Relaxed surfaces of Fe2O3 (R-3c)

Miller indices refer to the conventional cell with roughly a = 5.0 Å, c = 13.8 Å. A slab's termination, or an adsorbate's site, needn't be the most stable one. Unless it was free, the lattice is the bulk crystal's, which may come from another functional.

A (01-12) slab (12 Fe and 18 O atoms), relaxed in r2SCAN+U:
30
Lattice="5.0481 0 0 0 5.4414 0 0 0 23.7792" pbc="T T F"
O 3.327 1.183 7.129
O 4.245 3.903 7.129
Fe 4.878 2.135 7.533
Fe 2.694 4.855 7.533
O 0.985 0.6 8.107
O 1.538 3.321 8.107
Fe 2.453 1.815 8.925
Fe 0.07 4.535 8.925
O 4.253 2.526 9.37
O 3.318 5.247 9.37
O 1.738 1.659 10.742
O 0.785 4.379 10.741
Fe 5.044 2.449 11.126
Fe 2.528 5.169 11.126
O 4.058 0.948 11.89
O 3.514 3.668 11.89
Fe 2.528 2.167 12.653
Fe 5.044 4.888 12.653
O 1.739 0.237 13.038
O 0.786 2.957 13.038
O 3.319 2.09 14.409
O 4.254 4.811 14.409
Fe 2.454 0.081 14.855
Fe 0.071 2.801 14.855
O 0.986 1.295 15.672
O 1.539 4.016 15.672
Fe 2.694 2.481 16.246
Fe 4.879 5.202 16.246
O 4.246 3.433 16.65
O 3.327 0.713 16.65

A (0001) slab (12 Fe and 18 O atoms), relaxed in r2SCAN+U:
30
Lattice="5.0481 0 0 -2.5241 4.3718 0 0 0 27.3266" pbc="T T F"
Fe 0 0 7.639
O 1.773 0.06 7.923
O 4.109 1.506 7.923
O 1.689 2.806 7.923
Fe 0 2.915 8.831
Fe 2.524 1.457 9.212
O 0.786 1.557 10.203
O -1.569 2.912 10.203
O 0.782 4.274 10.203
Fe 0 0 11.089
Fe 0 2.915 11.658
O -0.766 1.34 12.518
O 1.747 3.038 12.518
O -0.98 4.365 12.518
Fe 2.524 1.457 13.349
Fe 0 0 13.977
O 3.29 0.117 14.809
O 0.98 1.464 14.809
O 3.301 2.791 14.809
Fe 0 2.915 15.669
Fe 2.524 1.457 16.237
O -0.782 1.555 17.124
O 1.569 2.917 17.124
O -0.786 4.272 17.124
Fe 0 0 18.115
Fe 0 2.915 18.496
O 0.751 1.397 19.404
O -1.689 3.023 19.404
O 0.939 4.323 19.404
Fe 2.524 1.457 19.687

A (10-14) slab (16 Fe and 24 O atoms), relaxed in r2SCAN+U:
40
Lattice="5.0481 0 0 0 7.4224 0 0 0 24.9658" pbc="T T F"
O 1.458 6.3 7.137
O 4.256 0.161 7.904
O 0.679 3.58 7.902
Fe 0.122 5.525 8.134
Fe 0.046 1.732 8.345
Fe 2.557 6.961 8.454
Fe 2.361 3.397 8.792
O 3.342 5.036 8.818
O 1.824 1.385 8.906
O 4.028 2.435 9.782
O 1.004 6.101 9.792
O 1.734 3.502 10.631
O 3.318 7.145 10.616
Fe 2.542 1.452 10.88
Fe 2.54 5.305 10.924
Fe 0.024 6.734 11.338
Fe 5.029 3.034 11.36
O 0.772 1.089 11.615
O 4.277 4.801 11.662
O 3.499 2.116 12.461
O 1.549 5.862 12.504
O 0.771 3.177 13.303
O 4.277 6.889 13.351
Fe 5.025 1.244 13.628
Fe 0.019 4.945 13.606
Fe 2.508 2.673 14.041
Fe 2.506 6.526 14.086
O 1.73 0.834 14.35
O 3.314 4.476 14.335
O 4.044 1.877 15.174
O 1.02 5.543 15.184
O 1.706 2.943 16.148
O 3.224 6.593 16.059
Fe 2.687 4.581 16.173
Fe 2.491 1.017 16.512
Fe 5.002 6.246 16.621
Fe 4.926 2.453 16.832
O 0.792 0.394 17.062
O 4.369 4.398 17.064
O 3.59 1.678 17.829

A (10-17) slab (24 Fe and 36 O atoms), relaxed in r2SCAN+U:
60
Lattice="5.0481 0 0 -2.5241 11.188 0 0 0 25.8109" pbc="T T F"
O 1.422 3.961 7.158
O -0.856 5.294 7.594
Fe -0.046 6.855 7.988
Fe 0.056 3.549 8.324
Fe 2.446 5.003 8.271
O 1.742 6.845 8.265
O 0.629 1.629 8.583
O -0.894 8.224 8.849
O 3.295 3.275 9.164
O 1.74 9.559 9.403
Fe 0.025 0.024 9.503
Fe 2.322 1.703 9.515
O 0.963 4.565 9.771
Fe 2.547 7.683 9.932
O -0.711 10.998 10.099
Fe 0.051 9.178 10.235
O 3.334 5.859 10.282
O 4.007 1.032 10.716
O 0.823 7.401 10.935
Fe 2.555 4.127 11.031
Fe 0.021 5.639 11.119
O 1.717 2.278 11.254
O -1.534 8.625 11.512
O -0.78 3.807 11.91
Fe 2.525 0.394 12.053
Fe -0.033 2.025 12.077
O 0.776 9.825 12.141
O 1.553 5.026 12.431
O 0.749 0.181 12.797
Fe -0.023 8.066 12.882
Fe 2.547 9.554 12.929
O -0.749 6.251 13.014
O 3.495 1.405 13.38
Fe 0.033 4.407 13.734
O 1.748 7.795 13.67
Fe 2.523 6.038 13.758
O 0.78 2.625 13.901
O -0.991 8.995 14.299
O 3.331 4.154 14.557
Fe -0.021 0.792 14.692
Fe 2.493 2.305 14.78
O 1.701 10.218 14.876
O 1.041 5.4 15.095
O 1.714 0.572 15.529
Fe 2.473 8.441 15.575
O 3.235 6.622 15.712
Fe -0.023 9.937 15.879
O 4.085 1.867 16.04
Fe 2.726 4.729 16.296
Fe -0.025 6.407 16.308
O 0.784 8.06 16.408
O 1.753 3.156 16.647
O -1.63 9.396 16.962
O -0.629 4.803 17.228
Fe 2.603 1.428 17.54
Fe -0.056 2.883 17.487
O 0.782 10.774 17.546
Fe 2.57 10.764 17.823
O 0.856 1.138 18.216
O 3.626 2.471 18.652
